Relaxed structures from a DFT study of an O vacancy near the interface of amorphous Al2O3 on amorphous InGaZnO4

They can include metastable forms and reference structures, such as a clean host or a free molecule. Learned potentials proposed many of the starting structures, and made any amorphous part.

A reaction's end (Al52Ga20H2In20O157Zn20), relaxed in r2SCAN:
271
Lattice="11 0 0 0 11 0 0 0 25.6374" pbc="T T T"
O 7.575 9.475 0.222
O 0.283 9.911 0.241
Ga 8.304 3.756 0.317
In 2.574 3.942 0.495
Zn 6.953 0.248 0.686
Zn 3.558 0.536 0.685
O 5.711 7.183 0.668
In 9.414 9.086 1.046
Ga 5.692 5.293 1.077
O 8.968 5.331 1.105
In 3.58 7.507 1.077
O 1.393 7.715 1.137
O 5.843 3.222 1.177
In 10.951 6.138 1.174
O 3.837 5.381 1.315
O 3.084 2.197 1.647
O 9.092 2.662 1.605
Zn 10.995 2.888 1.64
O 3.346 9.808 1.597
O 0.41 0.965 1.741
Zn 1.469 9.64 1.842
O 0.935 4.466 2.181
O 5.821 0.281 2.353
O 8.79 10.603 2.448
O 9.643 7.546 2.53
Ga 5.795 2.114 2.578
O 6.386 5.542 2.866
Zn 8.443 5.819 2.962
Ga 10.363 0.3 3.083
O 4.288 7.689 3.087
Ga 2.834 2.018 3.442
Zn 8.857 2.877 3.504
O 0.396 9.727 3.492
In 4.263 9.871 3.495
O 1.04 6.702 3.707
O 7.165 2.09 3.814
O 4.588 2.674 3.897
Zn 4.976 4.686 3.972
Ga 1.327 4.859 3.98
Ga 10.733 7.979 3.965
In 7.366 10.918 4.11
O 2.9 0.355 4.168
O 9.365 4.548 4.256
Zn 2.864 7.102 4.261
In 6.022 7.311 4.283
O 1.614 2.995 4.36
O 10.101 1.464 4.483
O 6.021 9.377 4.458
O 3.195 5.173 4.572
O 7.925 6.879 4.969
Zn 1.586 10.186 5.04
O 2.933 8.821 5.112
Ga 5.696 2.424 5.513
O 6.163 4.229 5.529
O 8.753 10.063 5.458
Zn 0.125 2.947 5.669
O 10.643 8.126 5.764
O 6.572 0.891 5.923
O 0.849 4.907 5.913
In 8.277 4.979 5.953
O 5.034 6.809 6.106
In 2.791 4.06 6.411
In 9.751 0.545 6.471
O 4.135 2.346 6.605
In 8.651 8.23 6.557
Zn 0.276 6.539 6.738
O 0.802 10.751 6.726
In 3.849 8.278 6.917
O 9.718 2.631 7.028
Zn 2.737 0.93 7.081
O 1.495 2.525 7.181
O 4.123 10.387 7.269
Zn 5.641 5.381 7.352
O 9.387 6.305 7.37
O 1.711 7.69 7.613
In 6.345 10.794 7.627
O 7.018 8.779 7.741
O 7.423 4.431 7.782
Ga 0.789 9.306 7.904
O 8.416 0.415 8.126
O 3.997 4.509 8.073
In 8.071 2.561 8.501
O 6.061 1.876 8.646
Ga 4.385 2.692 8.599
O 10.093 9.074 8.639
In 0.239 3.06 8.793
Zn 8.51 5.545 9.008
O 4.168 8.313 9.012
O 3.317 1.133 9.098
O 5.92 6.097 9.241
Ga 3.866 10.208 9.181
O 1.937 9.772 9.344
O 10.95 1.142 9.57
O 9.43 3.849 9.628
Zn 2.228 7.632 9.588
In 6.282 8.131 9.613
O 5.716 10.332 9.73
O 1.636 3.959 10.012
In 9.357 10.939 9.968
Zn 1.661 0.531 10.127
O 8.291 7.092 10.213
Ga 9.951 7.942 10.163
Ga 4.63 5.268 10.257
O 4.451 3.404 10.412
O 0.454 6.969 10.394
Zn 6.157 1.184 10.508
O 8.092 1.546 10.555
O 3.178 6.413 10.722
Ga 2.783 3.089 11.248
O 9.757 9.417 11.324
In 1.123 5.394 11.627
O 2.122 1.45 11.713
In 9.21 2.926 11.656
O 3.37 9.296 11.8
Zn 7.471 6.305 11.94
O 5.404 5.848 11.957
Ga 4.212 7.44 11.966
O 5.903 8.396 11.955
O 5.326 1.009 12.153
O 10.987 3.661 12.276
O 8.129 4.574 12.402
Zn 5.016 10.194 12.378
O 2.746 4.364 12.556
O 10.004 1.165 12.823
Ga 0.867 1.271 13.045
Ga 9.793 8.981 13.134
O 8.329 7.764 13.189
Ga 2.28 9.088 13.304
Zn 4.372 4.861 13.445
O 0.53 8.279 13.442
H 4.476 3.043 13.463
O 3.26 7.327 13.509
Ga 5.65 2.031 13.622
O 0.425 5.644 13.666
Ga 6.728 8.416 13.779
O 7.443 2.402 13.89
O 1.51 10.744 13.861
Al 0.11 3.973 14.081
Al 7.887 4.146 14.085
H 5.967 4.601 14.135
O 6.259 10.147 14.079
O 1.039 2.495 14.351
O 9.485 9.998 14.617
Al 0.601 6.996 14.692
In 9.188 1.178 14.796
O 9.477 3.636 14.836
O 7.663 5.626 15.067
O 3.098 9.227 15.091
O 5.768 7.551 15.192
Al 3.625 7.492 15.329
O 5.26 1.415 15.387
O 4.109 5.697 15.39
Al 5.886 5.644 15.641
Al 1.935 10.458 15.6
O 1.959 6.767 15.744
O 10.223 7.304 15.723
Al 6.17 10.924 15.659
O 3.078 3.398 15.876
Al 1.431 2.505 16.104
O 0.67 4.258 16.07
Al 2.47 5.05 16.105
Al 9.826 9.05 16.102
O 7.802 0.356 16.218
Al 8.675 6.556 16.195
O 2.28 0.983 16.32
Al 4.592 2.73 16.435
O 8.174 8.313 16.388
O 0.487 9.707 16.376
O 10.568 1.857 16.526
O 5.814 4.053 16.627
Al 9.862 3.555 16.702
O 5.533 9.731 16.783
Al 6.49 8.185 16.92
O 8.992 5.124 17.224
O 8.107 2.814 17.273
O 6.722 6.347 17.321
O 3.969 7.664 17.295
Al 7.29 4.344 17.581
O 2.758 10.168 17.749
Al 7.893 1.159 17.796
O 2.522 5.211 17.876
Al 4.21 9.306 17.864
O 4.315 1.949 17.969
O 1.568 2.573 18.077
Al 1.014 9.591 18.079
Al 2.654 1.043 18.166
Al 2.743 6.876 18.343
O 10.356 3.507 18.527
O 10.194 9.1 18.541
Al 10.897 1.774 18.626
O 1.382 7.95 18.562
O 6.485 0.513 18.656
Al 1.173 4.293 18.673
O 6.702 8.458 18.711
O 0.875 0.201 18.845
O 9.32 0.806 18.766
O 0.141 5.744 18.929
Al 7.202 6.758 19.142
Al 9.472 5.039 19.204
O 7.452 4.739 19.312
O 8.947 6.832 19.292
Al 10.705 7.441 19.267
Al 5.129 1.502 19.5
O 4.558 9.34 19.654
Al 9.488 10.294 19.657
Al 6.384 9.946 19.796
O 3.348 0.887 19.917
O 3.466 6.736 19.956
O 1.896 4.229 20.366
O 5.954 6.376 20.358
O 0.451 1.913 20.455
O 6.005 2.792 20.472
O 7.999 10.133 20.505
Al 0.974 0.2 20.728
Al 6.163 4.613 20.79
Al 4.853 7.755 20.751
O 5.585 0.34 20.898
O 9.755 4.718 20.943
O 2.066 9.756 20.863
O 0.096 7.49 21.004
Al 3.759 10.461 20.963
Al 2.957 5.471 21.07
O 10.443 10.371 21.095
Al 1.3 2.989 21.491
O 6.206 8.761 21.479
O 4.386 4.567 21.646
Al 6.609 1.649 21.834
Al 0.049 5.788 21.801
Al 1.66 8.172 21.777
O 3.616 8.238 22.015
Al 7.597 9.604 22.143
O 1.818 6.28 22.153
O 8.275 2.334 22.263
O 7.194 4.847 22.308
Al 8.88 4.189 22.397
O 1.002 0.469 22.547
O 2.694 2.454 22.519
O 0.423 3.97 22.637
O 3.873 10.926 22.773
Al 4.15 3.363 22.925
Al 10.611 10.239 22.881
O 6.998 0.093 23.02
O 9.066 9.074 23.004
O 5.616 2.389 23.138
O 9.791 5.937 23.096
Al 2.475 0.849 23.318
O 0.769 8.855 23.283
O 5.03 6.433 23.619
Al 4.15 7.904 23.64
Al 6.585 5.752 23.713
Al 9.284 7.458 23.77
Al 5.357 10.823 23.752
Al 8.711 1.72 23.886
O 10.004 0.529 24.201
O 9.316 3.542 24.219
O 7.585 7.158 24.2
Al 0.102 3.94 24.335
O 5.362 9.117 24.261
O 4.066 3.475 24.692
O 2.832 8.042 24.771
O 2.154 0.531 24.979
Al 5.718 2.639 25.029
Al 1.049 8.39 25.017
O 6.7 4.603 25.103
O 5.203 0.805 25.239
O 7.506 1.948 25.191
O 0.998 5.154 25.218
O 10.272 7.659 25.235
Al 6.562 8.214 25.207
O 0.596 2.58 25.345
Al 0.448 0.745 25.507

A reaction's end (Al52Ga20H2In20O157Zn20), relaxed in r2SCAN:
271
Lattice="11 0 0 0 11 0 0 0 25.6374" pbc="T T T"
O 7.585 9.482 0.217
O 0.295 9.918 0.229
Ga 8.299 3.755 0.314
In 2.568 3.943 0.485
O 5.706 7.174 0.641
Zn 6.978 0.257 0.707
Zn 3.573 0.54 0.691
In 9.422 9.098 1.047
Ga 5.688 5.29 1.075
O 8.96 5.333 1.094
In 3.578 7.506 1.075
O 1.395 7.72 1.135
O 5.854 3.228 1.175
In 10.945 6.147 1.18
O 3.834 5.379 1.302
O 3.083 2.206 1.635
O 9.083 2.665 1.607
Zn 10.984 2.892 1.643
O 3.346 9.803 1.581
O 0.402 0.969 1.737
Zn 1.47 9.648 1.843
O 0.922 4.472 2.174
O 5.806 0.283 2.343
O 8.77 10.619 2.433
O 9.627 7.549 2.525
Ga 5.786 2.114 2.574
O 6.38 5.542 2.86
Zn 8.435 5.819 2.956
Ga 10.345 0.306 3.076
O 4.28 7.685 3.079
Ga 2.824 2.022 3.428
Zn 8.831 2.878 3.504
O 0.375 9.729 3.479
In 4.26 9.872 3.48
O 1.021 6.716 3.692
O 7.15 2.073 3.822
O 4.576 2.67 3.883
Zn 4.968 4.679 3.973
Ga 1.314 4.874 3.965
Ga 10.708 7.986 3.968
O 2.872 0.346 4.122
In 7.351 10.912 4.135
O 9.347 4.548 4.25
Zn 2.845 7.116 4.249
O 1.613 3.007 4.349
In 6.015 7.3 4.275
O 6.017 9.362 4.429
O 10.089 1.473 4.47
O 3.183 5.189 4.548
O 7.917 6.883 4.972
Zn 1.57 10.192 5.025
O 2.93 8.835 5.099
O 8.773 10.065 5.439
Ga 5.686 2.399 5.507
O 6.147 4.206 5.516
Zn 0.076 2.967 5.629
O 10.622 8.126 5.765
O 6.526 0.852 5.939
O 0.821 4.912 5.886
In 8.261 4.976 5.954
O 5.05 6.815 6.113
In 2.762 4.033 6.355
In 9.726 0.569 6.47
O 4.091 2.299 6.559
In 8.623 8.247 6.561
Zn 0.243 6.532 6.731
O 0.79 10.743 6.718
In 3.859 8.295 6.892
O 9.665 2.655 6.996
Zn 2.68 0.907 7.081
O 1.452 2.509 7.124
O 4.103 10.394 7.301
Zn 5.612 5.369 7.362
O 9.357 6.324 7.381
O 1.696 7.68 7.582
In 6.303 10.875 7.748
O 7.39 4.447 7.767
O 7.008 8.848 7.769
Ga 0.777 9.29 7.887
O 3.969 4.482 7.997
O 8.394 0.448 8.114
In 8.022 2.58 8.546
Ga 4.34 2.674 8.515
O 10.076 9.066 8.625
O 6.011 1.866 8.654
In 0.219 3.038 8.733
Zn 8.464 5.531 9.013
O 4.126 8.279 8.985
O 3.247 1.157 9.096
Ga 3.818 10.198 9.197
O 5.902 6.104 9.278
O 1.91 9.75 9.35
O 10.919 1.122 9.52
Zn 2.261 7.579 9.53
O 9.459 3.855 9.576
In 6.254 8.143 9.591
O 1.659 3.925 9.93
O 5.604 10.279 9.86
In 9.332 10.892 9.935
Zn 1.596 0.503 10.12
Ga 9.96 7.909 10.129
O 8.294 7.076 10.228
O 0.482 6.953 10.334
O 4.414 3.406 10.36
Ga 4.712 5.26 10.375
H 6.979 3.658 10.516
O 8.139 1.444 10.613
Zn 6.204 2.227 10.742
O 3.226 6.424 10.772
Ga 2.757 3.004 11.152
O 9.791 9.372 11.312
In 1.215 5.383 11.508
In 9.19 2.941 11.57
O 2.102 1.398 11.717
O 3.442 9.377 11.828
O 5.942 8.438 11.944
Zn 7.503 6.304 11.961
Ga 4.24 7.558 11.957
Zn 5.227 10.406 11.96
O 10.994 3.693 12.126
O 5.433 5.868 12.073
O 5.374 1.295 12.196
O 2.765 4.25 12.484
O 8.294 4.644 12.485
O 10.072 1.259 12.916
Ga 0.922 1.299 13.118
Ga 9.82 8.925 13.102
O 8.316 7.747 13.246
Ga 2.339 9.183 13.311
Zn 4.152 5.07 13.435
O 0.602 8.295 13.416
O 3.327 7.321 13.516
O 0.658 5.616 13.619
Ga 5.82 2.157 13.717
H 5.276 3.675 13.749
Ga 6.703 8.49 13.751
Al 0.14 3.986 13.855
O 1.529 10.781 13.947
O 7.635 2.437 14.031
O 6.315 10.236 14.033
Al 8.106 4.148 14.12
O 1.114 2.632 14.356
Al 0.702 6.986 14.628
O 9.526 9.945 14.586
In 9.254 1.085 14.841
O 9.672 3.919 14.875
O 7.45 5.522 15.036
O 3.121 9.237 15.096
O 5.783 7.628 15.237
O 4.178 5.695 15.345
Al 3.676 7.531 15.332
O 5.3 1.481 15.393
O 10.239 7.223 15.574
Al 6.184 10.951 15.629
O 2.017 6.762 15.744
Al 1.969 10.446 15.684
O 3.104 3.428 15.892
Al 5.852 5.765 15.886
Al 8.674 6.492 16.049
Al 9.876 8.969 16.03
Al 1.438 2.534 16.134
O 7.822 0.301 16.234
Al 2.497 5.066 16.171
O 2.284 1.01 16.337
O 10.576 1.89 16.431
O 0.762 4.277 16.442
O 8.242 8.243 16.368
O 0.492 9.661 16.401
Al 4.601 2.755 16.476
Al 9.933 3.597 16.712
O 5.8 4.095 16.698
O 5.553 9.778 16.784
Al 6.568 8.269 16.937
O 8.123 2.777 17.221
O 8.944 5.132 17.174
O 3.998 7.681 17.295
O 6.684 6.422 17.369
Al 7.327 4.276 17.605
O 2.751 10.157 17.707
Al 7.92 1.137 17.796
O 2.649 5.242 17.926
Al 4.231 9.329 17.862
O 4.316 1.941 17.985
O 1.562 2.542 18.138
Al 1.003 9.574 18.12
Al 2.648 1.039 18.194
Al 2.798 6.908 18.384
O 10.304 3.484 18.55
Al 1.169 4.328 18.532
O 1.408 7.938 18.58
O 10.22 9.081 18.605
O 6.506 0.529 18.671
Al 10.914 1.79 18.732
O 6.79 8.523 18.715
O 9.354 0.795 18.763
O 0.892 0.195 18.873
O 0.117 5.746 18.854
Al 7.229 6.795 19.147
Al 9.476 5.032 19.243
O 7.479 4.718 19.312
O 8.958 6.819 19.349
Al 10.717 7.422 19.288
Al 5.136 1.493 19.517
O 4.588 9.338 19.645
Al 9.504 10.291 19.685
Al 6.41 9.97 19.818
O 3.364 0.852 19.925
O 3.495 6.771 19.997
O 1.86 4.276 20.326
O 5.978 6.384 20.34
O 0.452 1.9 20.511
O 6.015 2.79 20.469
O 8.017 10.186 20.539
Al 0.994 0.185 20.763
Al 6.172 4.615 20.782
Al 4.886 7.759 20.779
O 5.598 0.337 20.911
O 2.069 9.735 20.855
O 9.792 4.702 20.966
O 0.134 7.448 21.013
Al 3.768 10.422 20.991
Al 2.963 5.469 21.054
O 10.458 10.366 21.12
Al 1.322 3.03 21.468
O 6.246 8.765 21.473
O 4.393 4.56 21.616
Al 6.621 1.652 21.838
Al 0.093 5.769 21.839
Al 1.679 8.164 21.788
O 3.654 8.314 22.019
O 1.873 6.292 22.178
Al 7.617 9.619 22.164
O 8.282 2.339 22.259
O 7.201 4.856 22.297
Al 8.879 4.192 22.403
O 2.707 2.458 22.488
O 1.032 0.435 22.572
O 0.484 4 22.652
O 3.889 10.944 22.786
Al 4.159 3.368 22.912
Al 10.627 10.232 22.905
O 7.013 0.103 23.036
O 9.079 9.073 23.018
O 5.627 2.399 23.133
O 9.809 5.934 23.109
Al 2.494 0.87 23.327
O 0.775 8.835 23.285
O 5.038 6.449 23.553
Al 4.162 7.92 23.642
Al 6.585 5.76 23.704
Al 9.293 7.454 23.779
Al 5.371 10.835 23.768
Al 8.717 1.721 23.882
O 10.013 0.536 24.201
O 9.326 3.545 24.204
O 7.59 7.159 24.198
Al 0.107 3.956 24.339
O 5.378 9.125 24.262
O 4.065 3.48 24.678
O 2.841 8.04 24.767
O 2.169 0.559 24.987
Al 5.723 2.651 25.024
Al 1.057 8.385 25.022
O 6.69 4.601 25.086
O 5.216 0.82 25.245
O 7.516 1.96 25.187
O 0.997 5.172 25.221
O 10.274 7.664 25.244
Al 6.574 8.219 25.21
O 0.597 2.593 25.346
Al 0.459 0.755 25.508

A reaction's end (Al52Ga20H2In20O157Zn20), relaxed in r2SCAN:
271
Lattice="11 0 0 0 11 0 0 0 25.6374" pbc="T T T"
O 7.576 9.476 0.221
O 0.283 9.912 0.24
Ga 8.304 3.756 0.318
In 2.573 3.942 0.496
Zn 6.953 0.249 0.687
Zn 3.558 0.537 0.685
O 5.711 7.183 0.667
In 9.414 9.087 1.046
Ga 5.692 5.294 1.078
O 8.969 5.331 1.105
In 3.58 7.508 1.077
O 1.393 7.716 1.137
O 5.843 3.222 1.177
In 10.952 6.139 1.175
O 3.837 5.382 1.315
O 3.084 2.197 1.648
O 9.092 2.662 1.605
Zn 10.995 2.888 1.641
O 3.345 9.809 1.598
O 0.409 0.965 1.741
Zn 1.468 9.642 1.842
O 0.936 4.466 2.181
O 5.821 0.282 2.353
O 8.79 10.604 2.447
O 9.642 7.546 2.53
Ga 5.795 2.115 2.578
O 6.386 5.543 2.866
Zn 8.443 5.819 2.962
Ga 10.362 0.301 3.084
O 4.288 7.69 3.087
Ga 2.834 2.019 3.443
Zn 8.857 2.878 3.505
O 0.395 9.727 3.492
In 4.262 9.872 3.496
O 1.039 6.702 3.706
O 7.165 2.091 3.815
O 4.588 2.674 3.897
Zn 4.976 4.687 3.972
Ga 1.326 4.86 3.981
Ga 10.733 7.979 3.965
In 7.365 10.919 4.111
O 2.899 0.356 4.169
O 9.365 4.548 4.256
Zn 2.862 7.103 4.26
In 6.022 7.312 4.284
O 1.613 2.995 4.36
O 10.1 1.464 4.484
O 6.021 9.379 4.459
O 3.194 5.174 4.573
O 7.924 6.88 4.97
Zn 1.585 10.186 5.041
O 2.932 8.821 5.112
Ga 5.697 2.425 5.514
O 6.163 4.23 5.529
O 8.753 10.063 5.458
Zn 0.125 2.947 5.67
O 10.642 8.126 5.764
O 6.572 0.891 5.924
O 0.849 4.908 5.914
In 8.277 4.981 5.953
O 5.033 6.81 6.107
In 2.791 4.062 6.413
In 9.751 0.545 6.472
O 4.135 2.347 6.606
In 8.651 8.23 6.557
Zn 0.275 6.54 6.739
O 0.802 10.752 6.727
In 3.848 8.279 6.917
O 9.719 2.63 7.029
Zn 2.738 0.931 7.081
O 1.496 2.526 7.182
O 4.123 10.388 7.27
Zn 5.642 5.381 7.352
O 9.386 6.306 7.37
O 1.71 7.692 7.613
In 6.345 10.795 7.628
O 7.018 8.781 7.741
O 7.423 4.431 7.782
Ga 0.79 9.307 7.905
O 8.416 0.416 8.126
O 3.998 4.51 8.074
In 8.072 2.561 8.501
O 6.061 1.877 8.647
Ga 4.385 2.693 8.6
O 10.094 9.075 8.64
In 0.24 3.061 8.793
Zn 8.51 5.546 9.008
O 4.169 8.314 9.012
O 3.318 1.134 9.099
O 5.922 6.097 9.241
Ga 3.866 10.209 9.182
O 1.937 9.773 9.345
O 10.949 1.144 9.572
O 9.43 3.85 9.628
Zn 2.228 7.631 9.588
In 6.283 8.132 9.613
O 5.716 10.333 9.732
O 1.636 3.96 10.012
In 9.357 10.939 9.968
Zn 1.662 0.533 10.127
O 8.291 7.092 10.214
Ga 9.952 7.943 10.163
Ga 4.63 5.268 10.256
O 4.452 3.404 10.413
O 0.454 6.97 10.394
Zn 6.157 1.186 10.508
O 8.093 1.546 10.555
O 3.179 6.414 10.722
Ga 2.783 3.09 11.248
O 9.757 9.417 11.325
In 1.124 5.394 11.627
O 2.123 1.45 11.714
In 9.212 2.927 11.655
O 3.371 9.296 11.8
Zn 7.471 6.305 11.94
O 5.404 5.848 11.957
Ga 4.213 7.44 11.966
O 5.905 8.395 11.955
O 5.327 1.01 12.154
O 10.988 3.662 12.276
O 8.13 4.574 12.402
Zn 5.019 10.194 12.375
O 2.746 4.364 12.556
O 10.005 1.165 12.824
Ga 0.868 1.271 13.045
Ga 9.794 8.982 13.134
O 8.33 7.764 13.19
Ga 2.281 9.089 13.304
Zn 4.372 4.861 13.445
O 0.53 8.28 13.443
H 4.476 3.042 13.464
O 3.26 7.328 13.509
Ga 5.651 2.031 13.623
O 0.426 5.645 13.667
Ga 6.729 8.415 13.778
O 7.443 2.403 13.892
O 1.511 10.744 13.861
Al 0.111 3.973 14.081
Al 7.889 4.146 14.085
H 5.967 4.604 14.134
O 6.26 10.147 14.079
O 1.04 2.495 14.352
O 9.486 9.998 14.617
Al 0.602 6.996 14.693
In 9.189 1.179 14.795
O 9.478 3.636 14.836
O 7.664 5.625 15.068
O 3.099 9.227 15.091
O 5.769 7.551 15.192
Al 3.626 7.492 15.329
O 5.259 1.414 15.388
O 4.109 5.697 15.391
Al 5.887 5.644 15.64
Al 1.936 10.458 15.601
O 1.96 6.767 15.745
O 10.223 7.304 15.723
Al 6.171 10.924 15.658
O 3.078 3.399 15.877
Al 1.431 2.506 16.105
O 0.671 4.259 16.071
Al 2.47 5.051 16.105
Al 9.826 9.05 16.102
O 7.802 0.357 16.218
Al 8.675 6.556 16.195
O 2.28 0.983 16.32
Al 4.592 2.729 16.434
O 8.174 8.313 16.388
O 0.488 9.707 16.376
O 10.569 1.858 16.527
O 5.814 4.053 16.627
Al 9.863 3.555 16.702
O 5.534 9.731 16.783
Al 6.491 8.185 16.919
O 8.993 5.125 17.224
O 8.107 2.815 17.273
O 6.723 6.347 17.321
O 3.97 7.665 17.296
Al 7.291 4.345 17.58
O 2.759 10.168 17.749
Al 7.893 1.16 17.796
O 2.522 5.211 17.876
Al 4.211 9.306 17.864
O 4.315 1.95 17.969
O 1.569 2.574 18.078
Al 1.015 9.591 18.079
Al 2.654 1.044 18.167
Al 2.744 6.876 18.343
O 10.356 3.507 18.528
O 10.194 9.1 18.541
Al 10.897 1.774 18.626
O 1.382 7.95 18.562
O 6.485 0.513 18.657
Al 1.173 4.293 18.673
O 6.702 8.458 18.711
O 0.876 0.201 18.845
O 9.32 0.806 18.767
O 0.141 5.744 18.929
Al 7.202 6.758 19.142
Al 9.472 5.039 19.204
O 7.452 4.74 19.311
O 8.947 6.833 19.293
Al 10.706 7.441 19.267
Al 5.129 1.502 19.5
O 4.558 9.34 19.654
Al 9.488 10.294 19.657
Al 6.385 9.946 19.796
O 3.349 0.887 19.917
O 3.467 6.736 19.956
O 1.896 4.229 20.366
O 5.954 6.376 20.358
O 0.452 1.913 20.455
O 6.005 2.792 20.472
O 8 10.134 20.505
Al 0.975 0.201 20.728
Al 6.163 4.614 20.79
Al 4.853 7.755 20.751
O 5.586 0.34 20.898
O 9.755 4.718 20.943
O 2.066 9.756 20.864
O 0.097 7.49 21.005
Al 3.759 10.461 20.963
Al 2.957 5.471 21.07
O 10.443 10.372 21.095
Al 1.3 2.989 21.491
O 6.207 8.762 21.479
O 4.386 4.567 21.646
Al 6.61 1.65 21.835
Al 0.049 5.789 21.802
Al 1.661 8.173 21.777
O 3.617 8.239 22.015
Al 7.597 9.604 22.144
O 1.819 6.281 22.153
O 8.275 2.335 22.264
O 7.194 4.847 22.308
Al 8.88 4.189 22.398
O 1.003 0.469 22.548
O 2.694 2.455 22.519
O 0.423 3.97 22.637
O 3.873 10.927 22.773
Al 4.15 3.364 22.925
Al 10.611 10.239 22.881
O 6.999 0.093 23.02
O 9.066 9.074 23.004
O 5.616 2.389 23.139
O 9.791 5.938 23.095
Al 2.475 0.85 23.319
O 0.769 8.855 23.283
O 5.03 6.434 23.618
Al 4.15 7.905 23.64
Al 6.585 5.752 23.714
Al 9.284 7.458 23.771
Al 5.358 10.824 23.752
Al 8.711 1.721 23.886
O 10.004 0.53 24.201
O 9.316 3.542 24.219
O 7.585 7.158 24.201
Al 0.103 3.94 24.335
O 5.363 9.118 24.261
O 4.066 3.475 24.692
O 2.832 8.042 24.771
O 2.154 0.531 24.979
Al 5.718 2.64 25.029
Al 1.049 8.39 25.018
O 6.7 4.603 25.103
O 5.203 0.805 25.239
O 7.506 1.949 25.191
O 0.998 5.155 25.218
O 10.272 7.659 25.236
Al 6.562 8.215 25.207
O 0.596 2.58 25.346
Al 0.448 0.745 25.507
